Relaxed surfaces of Zn3V2O8 (Cmce)

Miller indices refer to the conventional cell with roughly a = 6.2 Å, b = 11.8 Å, c = 8.4 Å. A slab's termination, or an adsorbate's site, needn't be the most stable one. Unless it was free, the lattice is the bulk crystal's, which may come from another functional.

A (130) slab (64 O, 16 V and 24 Zn atoms), relaxed in r2SCAN with the first 50 atoms held:
104
Lattice="8.2574 0 0 0 10.822 0 0 0 29.1895" pbc="T T F"
Zn 6.193 1.633 11.63
O 4.107 1.379 11.732
V 7.263 6.991 11.714
O 0.022 1.65 11.902
O 2.021 10.328 12.142
Zn 0 10.321 12.153
O 6.236 10.314 12.164
O 8.235 8.17 12.403
V 0.995 2.829 12.592
O 4.151 8.44 12.574
Zn 2.064 8.187 12.676
O 2.272 6.196 12.973
O 6.401 6.204 12.96
Zn 6.193 4.213 13.258
V 5.124 9.571 13.342
O 0.022 3.96 13.36
O 4.107 4.23 13.53
O 2.108 2.086 13.77
Zn 4.129 2.079 13.781
O 6.15 2.072 13.792
O 4.151 10.75 14.031
O 8.235 0.199 14.202
V 3.134 5.409 14.22
Zn 2.064 10.767 14.304
O 1.857 8.776 14.601
O 5.985 8.784 14.588
Zn 6.193 6.793 14.886
V 7.263 1.329 14.969
O 4.107 6.54 14.987
O 0.022 6.81 15.158
Zn 0 4.659 15.409
O 2.021 4.666 15.398
O 6.236 4.652 15.42
O 8.235 2.508 15.659
O 4.151 2.779 15.83
V 0.995 7.989 15.848
Zn 2.064 2.526 15.932
O 2.272 0.534 16.229
O 6.401 0.543 16.216
Zn 6.193 9.373 16.513
V 5.124 3.909 16.597
O 0.022 9.12 16.615
O 4.107 9.39 16.786
O 2.108 7.246 17.026
Zn 4.129 7.239 17.037
O 6.15 7.233 17.048
O 4.151 5.089 17.287
O 8.235 5.359 17.458
V 3.134 10.57 17.476
Zn 2.064 5.106 17.56
O 0.032 0.828 7.466
O 6.213 2.49 7.531
O 2.1 8.927 8.049
V 7.361 1.888 8.435
O 0.566 6.691 8.441
Zn 1.233 10.606 8.379
O 0.235 3.264 8.934
O 5.988 5.059 8.986
Zn 7.879 5.106 9.019
O 3.821 3.37 9.238
V 1.172 8.082 9.16
Zn 2.022 2.849 9.483
O 2.232 0.885 9.69
O 0.022 9.309 9.703
O 6.63 0.915 9.787
V 4.9 4.373 10.051
Zn 6.32 9.82 10.084
O 4.218 9.851 10.236
O 2.21 7.675 10.56
O 6.165 7.796 10.607
O 3.948 5.702 10.677
Zn 4.219 7.666 10.68
V 3.192 0.186 10.947
O 0.009 5.845 10.925
Zn 2.015 5.597 11.134
O 1.86 3.629 11.339
O 5.824 3.588 11.349
O 1.695 3.151 17.84
O 5.989 3.109 17.85
Zn 6.144 1.141 18.056
V 7.321 6.553 18.242
O 4.138 0.893 18.264
O 8.076 1.036 18.512
Zn 0.09 9.895 18.509
O 2.037 9.764 18.582
O 6.339 9.885 18.63
O 0.089 7.71 18.953
V 0.771 2.365 19.139
Zn 2.192 7.741 19.105
O 2.501 5.823 19.402
O 6.361 5.853 19.5
O 4.15 8.252 19.486
Zn 6.151 3.889 19.707
O 7.95 3.368 19.951
V 5.3 9.478 20.029
Zn 3.75 1.632 20.171
O 1.859 1.68 20.203
O 4.363 3.474 20.256
O 4.695 0.048 20.748
V 3.232 4.851 20.755
Zn 5.361 6.954 20.811
O 6.229 8.633 21.14
O 2.084 4.248 21.658
O 4.16 5.91 21.723

A (131) slab (64 O, 16 V and 24 Zn atoms), relaxed in r2SCAN with the first 44 atoms held:
104
Lattice="10.2672 0 0 4.8279 9.3557 0 0 0 28.2014" pbc="T T F"
O 8.336 1.29 11.835
V 10.669 8.32 11.813
O 3.202 1.274 11.855
O 8.942 4.122 12.345
Zn 14.036 8.677 12.316
O 3.844 4.143 12.361
O 4.508 6.803 12.516
V 7.135 9.25 12.543
Zn 4.828 2.227 12.586
Zn 9.962 2.227 12.586
V 7.348 4.56 12.63
O 9.976 7.007 12.656
O 0.714 0.332 12.828
O 5.812 0.311 12.811
Zn 10.715 5.134 12.857
O 6.453 3.18 13.317
O 11.587 3.164 13.338
V 3.815 5.49 13.36
O 7.319 5.851 13.701
O 12.488 5.871 13.717
Zn 7.395 1.251 13.83
O 7.829 8.743 14.018
O 13.296 8.928 14.183
Zn 8.902 7.064 14.371
O 3.809 2.444 14.484
O 8.978 2.465 14.501
V 2.215 2.825 14.842
O 9.843 5.135 14.884
O 4.71 5.151 14.864
Zn 5.582 3.182 15.345
O 5.316 7.983 15.374
O 10.485 8.004 15.39
O 6.321 1.308 15.545
V 8.949 3.755 15.571
Zn 6.335 6.088 15.615
Zn 11.469 6.088 15.615
O 1.522 1.512 15.685
V 13.989 8.421 15.659
O 2.185 4.172 15.84
O 7.355 4.193 15.856
Zn 7.089 8.995 15.886
O 13.094 7.041 16.346
O 7.961 7.025 16.367
V 10.456 9.351 16.389
O 3.377 4.711 7.347
O 10.467 0.896 8.018
O 10.698 4.314 8.186
O 5.848 4.406 8.316
Zn 9.994 2.649 8.563
V 4.184 4.554 8.698
O 11.465 6.784 8.906
O 2.578 0.021 9.173
O 7.686 0.232 9.307
Zn 7.383 4.614 9.337
O 8.295 2.896 9.435
V 10.578 5.483 9.381
O 8.821 5.955 9.446
V 0.904 0.463 9.475
O 3.502 3.101 9.605
O 4.009 6.081 9.645
Zn 13.086 7.658 9.588
Zn 8.254 7.718 9.844
Zn 4.093 1.264 9.916
O 4.756 8.575 10.212
V 7.519 1.558 10.266
O 11.059 1.903 10.444
O 9.784 8.752 10.392
O 5.897 1.966 10.579
Zn 5.46 6.669 10.831
O 11.241 4.833 10.891
Zn 2.282 3.332 11.111
O 6.632 5.089 11.144
O 7.112 7.908 11.478
O 12.312 7.946 11.475
O 3.985 0.369 16.727
O 9.185 0.407 16.724
O 9.665 3.226 17.058
Zn 3.748 4.984 17.091
O 5.056 3.482 17.311
Zn 10.837 1.646 17.37
O 10.4 6.349 17.623
O 5.238 6.413 17.757
O 11.341 8.919 17.809
V 8.778 6.757 17.936
O 6.102 9.096 17.99
Zn 12.204 7.051 18.285
Zn 8.043 0.598 18.358
Zn 3.211 0.657 18.613
O 2.021 2.234 18.557
O 12.795 5.214 18.596
V 5.126 7.852 18.727
O 7.476 2.361 18.755
V 5.719 2.832 18.821
O 8.002 5.419 18.767
Zn 8.914 3.701 18.864
O 8.611 8.084 18.894
O 13.719 8.294 19.028
O 4.832 1.532 19.295
V 12.113 3.762 19.503
Zn 6.303 5.667 19.638
O 10.449 3.909 19.886
O 5.599 4.001 20.016
O 5.83 7.42 20.184
O 2.653 3.604 20.854

A (010) slab (32 O, 8 V and 12 Zn atoms), relaxed in r2SCAN:
52
Lattice="6.1017 0 0 0 8.2574 0 0 0 26.1092" pbc="T T F"
O 3.051 1.838 7.23
O 0 2.391 7.416
Zn 3.051 3.531 7.984
O 1.454 4.475 8.388
O 4.648 4.475 8.388
O 1.688 8.004 8.427
O 4.413 8.004 8.427
V 3.051 0.74 8.521
V 0 3.43 8.597
Zn 1.521 6.277 9.109
Zn 4.581 6.277 9.109
O 3.051 1.794 10.004
O 0 2.511 10.097
O 3.051 6.062 10.312
O 0 6.27 10.325
Zn 1.534 2.053 11.298
Zn 4.568 2.053 11.298
O 1.677 4.146 11.716
O 4.424 4.146 11.716
V 0 7.252 11.75
O 1.377 8.237 11.682
O 4.724 8.237 11.682
V 3.051 5.135 11.763
O 3.051 2.022 12.961
O 0 2.109 12.957
Zn 0 4.128 13.031
Zn 3.051 -0.001 13.078
O 0 6.151 13.148
O 3.051 6.238 13.152
V 0 1.006 14.347
O 1.374 0.018 14.393
O 4.728 0.018 14.393
V 3.051 3.123 14.36
O 1.673 4.108 14.427
O 4.428 4.108 14.427
Zn 1.517 6.182 14.811
Zn 4.585 6.182 14.811
O 0 1.933 15.797
O 3.051 2.141 15.784
O 3.051 6.639 16.012
O 0 5.923 16.105
Zn 1.53 2.148 17
Zn 4.572 2.148 17
V 3.051 7.559 17.512
V 0 4.869 17.588
O 1.597 0.346 17.721
O 4.504 0.346 17.721
O 1.362 3.875 17.682
O 4.739 3.875 17.682
Zn 0 7.66 18.125
O 3.051 6.519 18.693
O 0 5.967 18.879

A (110) slab (32 O, 8 V and 12 Zn atoms), relaxed in r2SCAN with the first 22 atoms held:
52
Lattice="6.531 0 0 0 8.2574 0 0 0 26.3377" pbc="T T F"
V 4.693 0.995 11.164
Zn 1.516 2.064 11.21
O 1.245 8.235 11.248
O 5.925 2.108 11.814
Zn 5.936 4.129 11.82
O 5.948 6.15 11.826
O 4.096 0.022 12.392
Zn 3.826 6.193 12.43
V 0.648 7.263 12.477
O 3.947 4.107 12.675
O 1.965 2.272 13.173
O 1.951 6.401 13.165
O 6.501 8.235 13.663
Zn 0.091 2.064 13.907
V 3.268 3.134 13.861
O 6.351 4.151 13.945
Zn 4.511 0 14.518
O 4.5 2.021 14.512
O 4.523 6.236 14.524
O 2.671 4.107 15.09
Zn 2.401 6.193 15.128
V 5.754 5.124 15.174
O 6.513 3.849 7.162
O 4.669 2.092 7.953
V 6.04 3.002 8.412
O 2.579 4.323 8.521
Zn 2.933 2.426 8.605
O 1.003 1.856 8.938
O 0.79 6.38 9.193
Zn 0.675 0.015 9.29
O 5.541 4.118 9.697
V 2.03 5.225 9.788
Zn 5.355 6.08 9.805
O 5.29 8.212 9.935
O 3.425 6.047 10.441
O 3.368 1.871 10.526
O 1.394 4.143 10.965
O 2.523 0.014 15.373
O 0.548 6 15.812
O 0.491 1.918 15.897
O 5.158 4.084 16.403
V 1.886 1.097 16.55
Zn 5.093 1.951 16.532
O 4.906 8.247 16.641
Zn 3.242 4.144 17.048
O 3.127 2.251 17.145
O 2.913 5.984 17.4
Zn 0.983 6.554 17.733
O 1.337 0.195 17.817
V 4.407 7.131 17.925
O 5.778 6.22 18.385
O 3.934 7.978 19.175

A (001) slab (32 O, 8 V and 12 Zn atoms), relaxed in r2SCAN:
52
Lattice="6.1017 0 0 3.0508 5.7746 0 0 0 31.1612" pbc="T T F"
O 3.812 2.911 7.297
O 9.024 5.693 7.255
Zn 4.937 1.445 7.513
V 3.353 4.318 8.236
O 8.186 4.098 9.301
O 4.733 4.637 9.281
O 1.091 1.488 9.434
O 4.485 1.27 9.464
Zn 2.741 0.467 9.572
V 5.911 1.412 10.464
O 5.99 2.908 11.303
Zn 7.589 4.154 11.291
Zn 4.52 4.259 11.405
O 3.01 0.033 11.49
O 9.102 5.755 11.511
O 3.021 2.885 11.662
V 3 1.435 12.596
O 1.595 1.364 13.533
O 4.398 1.354 13.547
O 4.643 4.4 13.518
O 7.418 4.382 13.484
Zn 9.068 5.668 13.556
V 6.043 4.339 14.479
O 6.044 2.876 15.383
Zn 1.468 1.565 15.57
Zn 4.518 1.565 15.591
O 6.047 5.733 15.601
O 9.097 5.733 15.56
O 2.993 2.876 15.778
V 2.992 4.339 16.682
O 1.347 1.354 17.615
O 4.646 1.364 17.628
O 7.694 4.4 17.643
Zn 6.017 5.668 17.606
O 4.367 4.382 17.677
V 6.051 1.435 18.566
O 6.072 2.885 19.499
O 6.061 0.033 19.671
O 6.051 5.755 19.65
Zn 7.571 4.259 19.756
O 2.939 2.908 19.858
Zn 4.538 4.154 19.87
V 2.86 1.412 20.698
Zn 5.792 0.467 21.589
O 1.434 1.27 21.697
O 4.142 1.488 21.728
O 5.135 4.098 21.86
O 7.784 4.637 21.881
V 6.404 4.318 22.926
Zn 1.887 1.445 23.648
O 6.863 2.911 23.864
O 5.973 5.693 23.907

A (130) slab (96 O, 24 V and 36 Zn atoms), relaxed in r2SCAN with the first 50 atoms held:
156
Lattice="8.2574 0 0 0 10.822 0 0 0 35.7012" pbc="T T F"
Zn 6.193 6.793 14.886
V 7.263 1.329 14.969
O 4.107 6.54 14.987
O 0.022 6.81 15.158
Zn 0 4.659 15.409
O 2.021 4.666 15.398
O 6.236 4.652 15.42
O 8.235 2.508 15.659
O 4.151 2.779 15.83
V 0.995 7.989 15.848
Zn 2.064 2.526 15.932
O 2.272 0.534 16.229
O 6.401 0.543 16.216
Zn 6.193 9.373 16.513
V 5.124 3.909 16.597
O 0.022 9.12 16.615
O 4.107 9.39 16.786
O 2.108 7.246 17.026
Zn 4.129 7.239 17.037
O 6.15 7.233 17.048
O 4.151 5.089 17.287
O 8.235 5.359 17.458
V 3.134 10.57 17.476
Zn 2.064 5.106 17.56
O 5.985 3.123 17.844
O 1.857 3.114 17.857
Zn 6.193 1.131 18.141
O 4.107 0.878 18.243
V 7.263 6.489 18.225
O 0.022 1.149 18.414
Zn 0 9.82 18.665
O 2.021 9.827 18.654
O 6.236 9.813 18.676
O 8.235 7.669 18.915
V 0.995 2.328 19.104
O 4.151 7.939 19.086
Zn 2.064 7.686 19.188
O 2.272 5.695 19.485
O 6.401 5.703 19.472
Zn 6.193 3.712 19.769
O 0.022 3.458 19.871
V 5.124 9.07 19.853
O 4.107 3.729 20.042
O 2.108 1.585 20.282
Zn 4.129 1.578 20.293
O 6.15 1.571 20.303
O 4.151 10.249 20.543
V 3.134 4.908 20.732
O 8.235 10.519 20.714
Zn 2.064 10.266 20.816
O 0.089 0.77 7.38
O 6.253 2.427 7.474
O 2.15 8.804 7.979
Zn 1.244 10.47 8.268
V 7.404 1.803 8.359
O 0.682 6.495 8.383
O 0.225 3.176 8.94
O 5.98 5.037 8.955
Zn 7.876 5.025 9.017
V 1.201 7.943 9.067
O 3.785 3.373 9.21
Zn 2.017 2.758 9.498
O 8.233 9.113 9.473
O 2.218 0.784 9.594
O 6.671 0.797 9.695
V 4.877 4.366 10.013
Zn 6.373 9.723 10.058
O 4.232 9.737 10.18
O 2.194 7.614 10.533
O 6.152 7.766 10.635
O 3.963 5.681 10.707
Zn 4.195 7.666 10.697
V 3.164 0.065 10.86
O 8.246 5.862 10.924
Zn 2.012 5.593 11.171
O 5.808 3.53 11.285
O 1.836 3.614 11.342
Zn 6.164 1.603 11.408
O 4.077 1.262 11.607
V 7.277 7.019 11.729
O 0.023 1.612 11.895
O 1.999 10.233 12.06
O 6.263 10.311 12.184
Zn 8.252 10.356 12.337
O -0.001 8.26 12.375
V 0.988 2.809 12.604
O 4.133 8.451 12.624
Zn 2.04 8.197 12.656
O 2.209 6.224 13.035
O 6.409 6.197 12.976
Zn 6.182 4.186 13.145
O 8.248 3.956 13.361
V 5.131 9.595 13.367
O 4.108 4.209 13.49
O 2.134 2.068 13.771
Zn 4.153 2.089 13.758
O 6.152 2.059 13.789
O 4.139 10.802 14.04
O 0.036 0.175 14.237
V 3.136 5.398 14.221
Zn 2.103 10.758 14.329
O 1.873 8.787 14.591
O 6.002 8.788 14.611
O 1.874 8.271 21.09
O 6.002 8.273 21.11
Zn 6.232 6.301 21.373
V 7.264 0.839 21.48
O 4.164 6.063 21.464
O 0.011 6.257 21.661
Zn 0.024 4.148 21.943
O 2.023 4.178 21.912
O 6.263 4.169 21.93
O 8.237 2.029 22.211
O 4.119 2.281 22.341
V 1.002 7.464 22.335
Zn 2.053 2.051 22.556
O 2.281 0.04 22.725
O 6.338 0.014 22.666
Zn 6.169 8.862 23.045
V 5.117 3.428 23.097
O 0.004 8.609 23.078
O 4.128 8.799 23.326
Zn 4.123 6.703 23.365
O 2.134 6.749 23.517
O 6.128 6.826 23.641
O 4.152 4.625 23.806
V 3.148 10.041 23.972
O 8.205 4.975 24.094
Zn 2.036 4.634 24.293
O 5.965 2.624 24.36
O 1.679 2.707 24.416
Zn 6.141 0.645 24.53
O 4.118 0.375 24.777
V 7.293 6.172 24.841
O 8.091 0.556 24.995
Zn 0.066 9.393 25.005
O 2.023 9.294 25.066
O 6.323 9.445 25.168
O 0.104 7.323 25.521
Zn 2.244 7.336 25.644
V 0.748 1.871 25.688
O 2.542 5.44 26.007
O 6.346 5.453 26.107
Zn 6.146 3.479 26.203
O 4.104 7.947 26.229
O 7.914 2.864 26.491
V 5.33 9.116 26.634
O 1.852 1.201 26.747
Zn 3.747 1.212 26.684
O 4.354 3.062 26.761
V 3.275 4.435 27.342
O 4.81 10.565 27.318
Zn 5.373 6.589 27.433
O 6.279 8.256 27.722
O 2.124 3.811 28.227
O 4.217 5.467 28.322

A (131) slab (96 O, 24 V and 36 Zn atoms), relaxed in r2SCAN with the first 52 atoms held:
156
Lattice="10.2672 0 0 4.8279 9.3557 0 0 0 34.2593" pbc="T T F"
O 13.296 8.928 14.183
Zn 8.902 7.064 14.371
O 3.809 2.444 14.484
O 8.978 2.465 14.501
V 2.215 2.825 14.842
O 9.843 5.135 14.884
O 4.71 5.151 14.864
Zn 5.582 3.182 15.345
O 5.316 7.983 15.374
O 10.485 8.004 15.39
O 6.321 1.308 15.545
V 8.949 3.755 15.571
Zn 6.335 6.088 15.615
Zn 11.469 6.088 15.615
O 1.522 1.512 15.685
V 13.989 8.421 15.659
O 2.185 4.172 15.84
O 7.355 4.193 15.856
Zn 7.089 8.995 15.886
O 13.094 7.041 16.346
O 7.961 7.025 16.367
V 10.456 9.351 16.389
O 4.034 0.377 16.746
O 9.132 0.356 16.73
Zn 3.769 5.112 16.859
O 9.642 3.249 17.047
O 4.842 3.433 17.212
Zn 10.715 1.569 17.4
O 5.352 6.326 17.53
O 10.45 6.305 17.513
V 8.856 6.686 17.871
O 6.217 8.996 17.913
O 11.351 9.012 17.893
O 2.031 2.509 18.419
O 7.129 2.489 18.403
Zn 12.223 7.043 18.374
Zn 3.015 0.593 18.644
Zn 8.148 0.593 18.644
O 2.695 5.169 18.574
V 5.322 7.616 18.6
V 5.535 2.926 18.688
O 8.163 5.373 18.714
Zn 8.902 3.5 18.915
O 8.827 8.033 18.869
O 13.996 8.054 18.885
O 4.64 1.546 19.375
O 9.774 1.53 19.396
V 2.002 3.857 19.418
O 5.506 4.217 19.759
O 10.675 4.238 19.775
Zn 10.41 8.973 19.888
O 6.015 7.109 20.076
O 3.43 4.727 7.379
O 10.578 0.892 7.978
O 10.716 4.332 8.161
O 5.908 4.451 8.339
Zn 10.075 2.637 8.554
V 4.244 4.566 8.726
O 11.503 6.809 8.895
O 2.697 0.012 9.183
O 7.788 0.236 9.339
V 1.008 0.45 9.436
Zn 7.443 4.614 9.371
V 10.617 5.501 9.358
O 8.379 2.902 9.453
O 8.869 5.969 9.474
O 3.598 3.084 9.61
Zn 13.123 7.66 9.601
O 4.017 6.07 9.7
Zn 4.193 1.258 9.94
Zn 8.34 7.728 9.925
O 4.855 8.564 10.172
V 7.632 1.56 10.303
O 11.169 1.9 10.382
O 9.874 8.762 10.508
O 6.006 1.956 10.603
O 11.28 4.833 10.857
Zn 5.461 6.697 10.882
Zn 2.312 3.332 11.052
O 6.633 5.119 11.156
O 7.146 7.917 11.517
O 12.366 7.97 11.518
O 3.244 1.248 11.877
O 8.488 1.278 11.864
V 10.757 8.365 11.934
O 8.936 4.137 12.33
O 3.817 4.157 12.315
Zn 14.08 8.713 12.336
Zn 4.821 2.249 12.601
V 7.336 4.586 12.642
O 4.509 6.846 12.6
V 7.151 9.263 12.569
Zn 10.017 2.238 12.656
O 9.993 7.002 12.687
O 0.71 0.377 12.821
Zn 10.739 5.123 12.79
O 5.866 0.401 12.913
O 6.435 3.197 13.318
O 11.586 3.19 13.318
V 3.788 5.488 13.37
O 7.314 5.885 13.731
O 12.443 5.877 13.719
Zn 7.431 1.273 13.863
O 7.847 8.757 14.053
O 11.465 7.28 20.206
Zn 7.052 5.409 20.397
O 2.041 0.805 20.54
O 7.169 0.797 20.528
V 10.696 1.193 20.889
O 2.898 3.491 20.942
O 8.049 3.485 20.941
O 8.618 6.281 21.347
O 3.507 6.305 21.438
Zn 3.745 1.558 21.47
V 7.148 2.096 21.617
Zn 4.467 4.443 21.603
O 9.318 9.036 21.572
Zn 9.662 4.433 21.659
V 12.161 6.774 21.691
O 14.803 9.191 21.66
O 5.548 2.545 21.93
O 10.667 2.525 21.945
Zn 5.232 7.324 21.923
V 8.555 7.672 22.325
O 5.996 5.403 22.396
O 11.24 5.434 22.382
O 6.945 8.068 22.741
O 12.166 8.12 22.742
O 7.85 1.563 23.103
Zn 1.905 3.349 23.207
O 3.204 1.848 23.403
Zn 13.85 9.34 23.378
O 8.478 4.725 23.656
O 9.438 7.276 23.752
O 3.315 4.782 23.877
V 6.852 5.121 23.956
O 4.19 7.473 24.087
Zn 10.291 5.424 24.32
Zn 10.971 8.31 24.334
O 10.467 0.611 24.559
O 10.885 3.597 24.649
Zn 6.189 8.378 24.658
O 5.615 0.712 24.785
O 6.105 3.779 24.806
V 13.475 6.232 24.823
V 3.867 1.181 24.901
Zn 7.041 2.067 24.888
O 6.696 6.446 24.92
O 11.787 6.669 25.077
O 7.809 9.228 25.364
V 10.24 2.116 25.533
Zn 4.408 4.045 25.705
O 8.575 2.231 25.92
O 3.768 2.349 26.099
O 3.906 5.789 26.281
O 11.053 1.955 26.88
